Relaxed structures: W(110) on Mg-ended KMgF3(001) (cubic perovskite structure)

The metal film is strained to fit the substrate, and the learned potential PET-MAD placed it. DFT then relaxed the substrate's upper half and the film's two nearest planes, with the rest of the film rigid.

The substrate's slab alone (36 F, 12 K and 12 Mg atoms), relaxed in r2SCAN+rVV10:
60
Lattice="7.9243 0 0 0 7.9243 0 0 0 30.5382" pbc="T T F"
F 1.981 1.981 5.5
F 5.943 1.981 5.5
F 1.981 5.943 5.5
F 5.943 5.943 5.5
K 0.001 0 5.567
K 3.963 0 5.567
K 0.001 3.962 5.567
K 3.963 3.962 5.567
F 1.981 0 7.494
F 5.943 0 7.494
F 0 1.981 7.494
Mg 1.981 1.981 7.466
F 3.962 1.981 7.494
Mg 5.943 1.981 7.466
F 1.981 3.962 7.494
F 5.943 3.962 7.494
F 0 5.943 7.494
Mg 1.981 5.943 7.466
F 3.962 5.943 7.494
Mg 5.943 5.943 7.466
K 0 0 9.465
K 3.962 0 9.465
F 1.981 1.981 9.465
F 5.943 1.981 9.465
K 0 3.962 9.465
K 3.962 3.962 9.465
F 1.981 5.943 9.465
F 5.943 5.943 9.465
Mg 1.977 1.981 11.439
Mg 5.945 1.984 11.439
F 7.923 1.979 11.443
F 5.942 3.962 11.444
Mg 1.979 5.943 11.44
Mg 5.942 5.94 11.439
F 1.982 0 11.452
F 5.941 0 11.473
F 3.962 1.981 11.474
F 1.979 3.962 11.462
F 3.961 5.943 11.456
F 7.923 5.945 11.457
F 1.945 1.974 13.422
F 5.978 2.011 13.424
F 5.944 5.911 13.421
F 1.977 5.951 13.419
K 3.965 0.003 13.477
K 7.92 0.001 13.481
K 3.956 3.959 13.484
K 7.919 3.958 13.496
Mg 1.979 1.978 15.359
F 3.958 1.964 15.427
Mg 5.943 1.979 15.362
F 1.995 3.963 15.443
Mg 1.98 5.945 15.354
Mg 5.941 5.942 15.356
F 5.955 7.922 15.426
F 1.969 0 15.466
F 0 2 15.533
F 5.925 3.959 15.526
F 7.923 5.929 15.457
F 3.959 5.957 15.452

The substrate's slab alone (36 F, 12 K and 12 Mg atoms), relaxed in r2SCAN+rVV10:
60
Lattice="7.9243 0 0 0 7.9243 0 0 0 30.5382" pbc="T T F"
F 1.981 1.981 5.5
F 5.943 1.981 5.5
F 1.981 5.943 5.5
F 5.943 5.943 5.5
K 0.001 0 5.567
K 3.963 0 5.567
K 0.001 3.962 5.567
K 3.963 3.962 5.567
F 1.981 0 7.494
F 5.943 0 7.494
F 0 1.981 7.494
Mg 1.981 1.981 7.466
F 3.962 1.981 7.494
Mg 5.943 1.981 7.466
F 1.981 3.962 7.494
F 5.943 3.962 7.494
F 0 5.943 7.494
Mg 1.981 5.943 7.466
F 3.962 5.943 7.494
Mg 5.943 5.943 7.466
K 0 0 9.465
K 3.962 0 9.465
F 1.981 1.981 9.465
F 5.943 1.981 9.465
K 0 3.962 9.465
K 3.962 3.962 9.465
F 1.981 5.943 9.465
F 5.943 5.943 9.465
Mg 1.981 1.981 11.44
Mg 5.943 1.981 11.44
Mg 1.981 5.943 11.44
Mg 5.943 5.943 11.44
F 1.981 0 11.457
F 5.943 0 11.457
F 0 1.981 11.457
F 3.962 1.981 11.457
F 1.981 3.962 11.457
F 5.943 3.962 11.457
F 0 5.943 11.457
F 3.962 5.943 11.457
F 1.981 1.981 13.423
F 5.943 1.981 13.423
F 1.981 5.943 13.423
F 5.943 5.943 13.423
K 0 0 13.481
K 3.962 0 13.481
K 0 3.962 13.481
K 3.962 3.962 13.481
Mg 1.981 1.981 15.359
Mg 5.943 1.981 15.359
Mg 1.981 5.943 15.359
Mg 5.943 5.943 15.359
F 1.981 0 15.472
F 5.943 0 15.472
F 0 1.981 15.472
F 3.962 1.981 15.472
F 1.981 3.962 15.472
F 5.943 3.962 15.472
F 0 5.943 15.472
F 3.962 5.943 15.472

The strained film alone (36 W atoms), relaxed in r2SCAN+rVV10:
36
Lattice="7.9243 0 0 0 7.9243 0 0 0 30.5382" pbc="T T F"
W 2.84 0.262 17.824
W 5.482 1.142 17.824
W 0.199 2.023 17.824
W 2.84 2.903 17.824
W 5.482 3.784 17.824
W 0.199 4.664 17.824
W 2.84 5.545 17.824
W 5.482 6.425 17.824
W 0.199 7.306 17.824
W 6.795 0.267 19.995
W 1.512 1.147 19.995
W 4.154 2.027 19.995
W 6.795 2.908 19.995
W 1.512 3.788 19.995
W 4.154 4.669 19.995
W 6.795 5.549 19.995
W 1.512 6.43 19.995
W 4.154 7.31 19.995
W 2.832 0.266 22.236
W 5.474 1.147 22.236
W 0.191 2.027 22.236
W 2.832 2.908 22.236
W 5.474 3.788 22.236
W 0.191 4.669 22.236
W 2.832 5.549 22.236
W 5.474 6.43 22.236
W 0.191 7.31 22.236
W 6.794 0.266 24.472
W 1.511 1.147 24.472
W 4.153 2.027 24.472
W 6.794 2.908 24.472
W 1.511 3.788 24.472
W 4.153 4.669 24.472
W 6.794 5.549 24.472
W 1.511 6.43 24.472
W 4.153 7.31 24.472
